Relaxed structures: P63/mmc Co(10-11) on Fm-3m HfC(100)

3 cells of Co(10-11) on 3 of HfC(100), with [2-1-1-3] along [001]; the film is strained by +0.9% and −4.9% in the plane and +2.2% along its normal. The learned potential PET-MAD placed the film on the substrate, for up to three pairs of terminations. DFT then relaxed up to 6 Å on each side of the interface, with the rest of the substrate held and the rest of the film rigid, and the same atoms of each slab alone.

The interface (C15Co42Hf15), relaxed in r2SCAN+rVV10:
72
Lattice="3.2753 3.2753 0 -6.5507 3.2753 0 0 0 38.4" pbc="T T F"
C -1.639 1.635 7.687
C -4.915 4.91 7.687
C -1.639 4.91 7.687
Hf -0.001 0 7.768
Hf -3.276 3.275 7.768
Hf -0.001 3.275 7.768
Hf -1.637 1.639 10.026
Hf 1.638 1.639 10.026
C -3.277 3.273 9.971
C -0.002 3.273 9.971
C 3.273 3.273 9.971
Hf -1.637 4.914 10.026
Hf 0 0 12.304
C -1.638 1.638 12.304
C 1.638 1.638 12.304
Hf -3.275 3.275 12.304
Hf 0 3.275 12.304
C -1.638 4.913 12.304
Hf -1.634 1.617 14.561
C -3.269 3.26 14.591
C 0 3.257 14.622
Hf -4.916 4.908 14.598
Hf -1.632 4.905 14.58
C 3.272 3.272 14.65
Hf -3.256 3.282 16.774
Hf -0.046 3.253 16.83
Hf -3.253 6.513 16.894
C -4.888 4.887 17.006
C -1.599 4.866 16.991
C -1.659 1.585 17.219
Co -3.103 1.903 18.913
Co -4.441 4.222 18.916
Co 1.336 3.108 19.013
Co -1.849 3.981 19.1
Co -0.625 1.728 19.151
Co -2.848 6.029 19.485
Co -0.128 3.576 20.836
Co -4.394 2.48 20.929
Co 0.976 1.403 20.966
Co -2.033 2.293 21.095
Co 2.266 3.398 21.226
Co -3.2 4.433 21.164
Co -0.387 1.954 22.844
Co -5.82 3.024 22.823
Co -1.459 4.135 22.816
Co -3.444 2.881 23.119
Co 0.886 3.972 23.101
Co -4.56 5.061 23.134
Co -0.619 0.329 24.74
Co -1.711 2.513 24.74
Co -2.802 4.696 24.74
Co 0.605 2.432 25.061
Co -4.854 3.524 25.061
Co -0.487 4.615 25.061
Co -3.103 3.12 26.666
Co 1.264 4.212 26.666
Co -4.195 5.304 26.666
Co 0.304 0.856 26.988
Co -0.788 3.04 26.988
Co -1.88 5.223 26.988
Co 0.963 2.636 28.593
Co -4.496 3.728 28.593
Co -0.129 4.82 28.593
Co -1.089 1.464 28.914
Co -2.181 3.647 28.914
Co -3.272 5.831 28.914
Co 0.662 1.061 30.52
Co -0.43 3.244 30.52
Co -1.522 5.428 30.52
Co -2.482 2.072 30.841
Co 1.885 3.163 30.841
Co -3.574 4.255 30.841

The strained slab of P63/mmc Co(10-11) alone (Co42), relaxed in r2SCAN+rVV10:
42
Lattice="3.2753 3.2753 0 -6.5507 3.2753 0 0 0 25.6" pbc="T T F"
Co -3.205 2.012 6.904
Co 1.162 3.104 6.904
Co -4.297 4.196 6.904
Co -0.632 1.642 7.131
Co -1.724 3.826 7.131
Co -2.816 6.01 7.131
Co 0.997 1.352 8.836
Co -4.462 2.444 8.836
Co -0.095 3.535 8.836
Co -2.083 2.268 9.049
Co 2.284 3.359 9.049
Co -3.175 4.451 9.049
Co -0.397 1.921 10.73
Co -5.856 3.012 10.73
Co -1.489 4.104 10.73
Co -3.485 2.877 11.013
Co 0.882 3.969 11.013
Co -4.577 5.061 11.013
Co -0.646 0.331 12.639
Co -1.738 2.515 12.639
Co -2.829 4.698 12.639
Co 0.578 2.434 12.961
Co -4.881 3.526 12.961
Co -0.514 4.618 12.961
Co -3.13 3.123 14.566
Co 1.237 4.214 14.566
Co -4.222 5.306 14.566
Co 0.277 0.858 14.887
Co -0.815 3.042 14.887
Co -1.907 5.225 14.887
Co 0.936 2.639 16.493
Co -4.523 3.73 16.493
Co -0.156 4.822 16.493
Co -1.116 1.466 16.814
Co -2.208 3.65 16.814
Co -3.3 5.833 16.814
Co 0.635 1.063 18.419
Co -0.457 3.246 18.419
Co -1.549 5.43 18.419
Co -2.509 2.074 18.741
Co 1.858 3.166 18.741
Co -3.6 4.258 18.741
